Relaxed surfaces of VPd2Co3 (C2/m)

Miller indices refer to the conventional cell with roughly a = 4.5 Å, b = 7.9 Å, c = 8.5 Å, beta = 101.2°. A slab's termination, or an adsorbate's site, needn't be the most stable one. Unless it was free, the lattice is the bulk crystal's, which may come from another functional.

A (001) slab (12 Co, 8 Pd and 4 V atoms, net moment 14.2 μB), relaxed in PBEsol:
24
Lattice="4.4807 0 0 2.2404 3.9395 0 0 0 29.0177" pbc="T T F"
Pd 1.434 1.307 7.283
Pd 3.674 2.632 7.283
V 3.674 0 7.51
Co 2.199 0 9.389
Co 4.388 1.279 9.384
Co 2.148 2.66 9.384
Co 0.6 0 11.297
Co 2.905 1.271 11.285
Co 5.146 2.669 11.285
V 3.662 0 13.281
Pd 1.401 1.293 13.394
Pd 3.642 2.646 13.394
Pd 4.225 1.293 15.624
Pd 1.985 2.646 15.624
V 1.965 0 15.737
Co 0.546 0 17.72
Co 2.721 1.271 17.733
Co 4.962 2.669 17.733
Co 3.427 0 19.629
Co 1.238 1.279 19.634
Co 3.479 2.66 19.634
V 1.952 0 21.508
Pd 4.193 1.307 21.735
Pd 1.953 2.632 21.735

A (131) slab (30 Co, 20 Pd and 10 V atoms, net moment 35.4 μB), relaxed in PBEsol:
60
Lattice="7.7905 0 0 -2.4864 8.9026 0 0 0 23.1586" pbc="T T F"
Pd -0.301 7.571 7.067
Pd 4.796 7.665 7.094
Pd 3.326 5.227 7.157
Pd 6.027 5.232 7.207
V 0.789 5.022 7.355
V 2.264 7.86 7.402
Co 0.846 0.888 7.568
Co 3.415 0.885 7.631
Co 5.996 0.928 7.638
Co -0.415 2.915 7.589
Co 2.12 2.905 7.562
Co 4.703 2.97 7.585
Pd 0.918 6.905 9.339
Pd 3.578 6.865 9.335
V -1.627 7.02 9.285
V 4.682 4.388 9.388
Co 2.09 0.183 9.531
Co 7.356 0.189 9.511
Pd -0.537 4.537 9.471
Pd 2.127 4.531 9.496
Co 4.717 0.217 9.569
Co 0.842 2.239 9.555
Co 3.471 2.265 9.555
Co 5.99 2.26 9.574
Pd -0.307 6.139 11.545
Pd 4.866 6.135 11.467
V 2.298 6.261 11.543
Co -1.656 8.382 11.511
Co -0.418 1.54 11.578
Co 2.131 1.512 11.564
Co 4.77 1.511 11.648
V 0.816 3.631 11.616
Pd 3.421 3.754 11.614
Co 0.984 8.38 11.595
Co 3.533 8.352 11.581
Pd 6.039 3.758 11.692
Co 0.884 0.773 13.589
Co 3.511 0.807 13.627
Co 6.036 0.801 13.648
Co -0.356 7.627 13.603
Co 4.915 7.633 13.585
Co 2.272 7.653 13.604
Pd 0.987 5.362 13.663
Pd 3.652 5.355 13.688
Pd -0.464 3.027 13.824
Pd 2.196 2.987 13.819
V 6.222 5.504 13.771
V 4.741 2.872 13.874
Co 2.186 0.104 15.527
Co 7.396 0.062 15.52
Co 4.755 0.102 15.591
Co -1.589 6.922 15.574
Co 0.995 6.987 15.596
Co 3.529 6.977 15.57
V 0.85 2.032 15.757
V 2.325 4.871 15.804
Pd -0.211 4.665 16.001
Pd 4.878 4.661 15.951
Pd 6.109 2.227 16.065
Pd 3.415 2.321 16.092

A (10-1) slab (30 Co, 20 Pd and 10 V atoms, net moment 36.4 μB), relaxed in PBEsol:
60
Lattice="7.879 0 0 0 8.8037 0 0 0 23.3288" pbc="T T F"
Pd 2.608 6.439 7.202
Pd 5.271 6.439 7.202
Pd 1.311 0.03 7.305
Pd 6.568 0.03 7.305
V 0 6.33 7.33
V 3.94 0.125 7.498
Co 0 2.209 7.643
Co 1.323 4.165 7.647
Co 3.94 4.231 7.647
Co 6.556 4.165 7.647
Co 2.657 2.173 7.723
Co 5.222 2.173 7.723
V 3.94 5.747 9.36
Pd 1.308 5.844 9.482
Pd 6.571 5.844 9.482
Pd 2.632 8.131 9.51
Pd 5.248 8.131 9.51
V 0 8.245 9.536
Co 1.269 1.556 9.603
Co 3.94 1.554 9.65
Co 6.61 1.556 9.603
Co 0 3.588 9.63
Co 2.677 3.58 9.636
Co 5.202 3.58 9.636
Co 0 0.886 11.601
V 0 5.056 11.608
Pd 2.645 5.145 11.648
Pd 5.234 5.145 11.648
Co 2.656 0.882 11.675
Co 5.223 0.882 11.675
Co 1.284 2.91 11.654
Co 3.94 2.907 11.728
Co 6.595 2.91 11.654
Pd 1.294 7.451 11.681
V 3.94 7.54 11.721
Pd 6.585 7.451 11.681
Co 1.262 0.213 13.692
Co 3.94 0.204 13.699
Co 6.617 0.213 13.692
Co 0 2.238 13.679
Co 2.671 2.236 13.726
Co 5.208 2.236 13.726
V 3.94 4.351 13.792
Pd 1.308 4.465 13.819
Pd 6.571 4.465 13.819
Pd 2.631 6.752 13.847
Pd 5.248 6.752 13.847
V 0 6.849 13.969
Co 1.282 1.619 15.606
Co 6.597 1.619 15.606
Co 3.94 1.583 15.686
Co 0 8.365 15.682
Co 2.616 8.431 15.682
Co 5.263 8.431 15.682
V 0 3.667 15.831
Pd 2.628 3.762 16.024
Pd 5.251 3.762 16.024
V 3.94 6.266 15.999
Pd 1.331 6.157 16.127
Pd 6.548 6.157 16.127

A (010) slab (18 Co, 12 Pd and 6 V atoms, net moment 22.2 μB), relaxed in PBEsol:
36
Lattice="4.4807 0 0 1.6674 8.3421 0 0 0 25.0244" pbc="T T F"
Pd 0.959 1.019 7.138
Pd 5.189 7.323 7.138
Co 2.341 3.177 7.678
Co 3.807 5.165 7.678
V 3.207 1.212 8.496
V 2.942 7.13 8.496
Co 4.556 3.193 8.72
Co 1.592 5.149 8.72
Pd 0.92 1.09 9.79
Pd 5.228 7.252 9.79
Co 2.354 3.242 9.995
Co 3.794 5.1 9.995
Pd 3.147 1.096 11.213
Pd 3.002 7.246 11.213
Co 4.61 3.209 11.265
Co 1.538 5.133 11.265
V 0.926 1.222 12.512
Co 2.313 3.206 12.512
Co 3.835 5.136 12.512
V 5.223 7.12 12.512
Pd 3.147 1.096 13.812
Co 4.61 3.209 13.76
Co 1.538 5.133 13.76
Pd 3.002 7.246 13.812
Co 2.354 3.242 15.03
Co 3.794 5.1 15.03
Pd 0.92 1.09 15.234
Pd 5.228 7.252 15.234
Co 4.556 3.193 16.304
Co 1.592 5.149 16.304
V 3.207 1.212 16.529
V 2.942 7.13 16.529
Co 2.341 3.177 17.347
Co 3.807 5.165 17.347
Pd 0.959 1.019 17.887
Pd 5.189 7.323 17.887
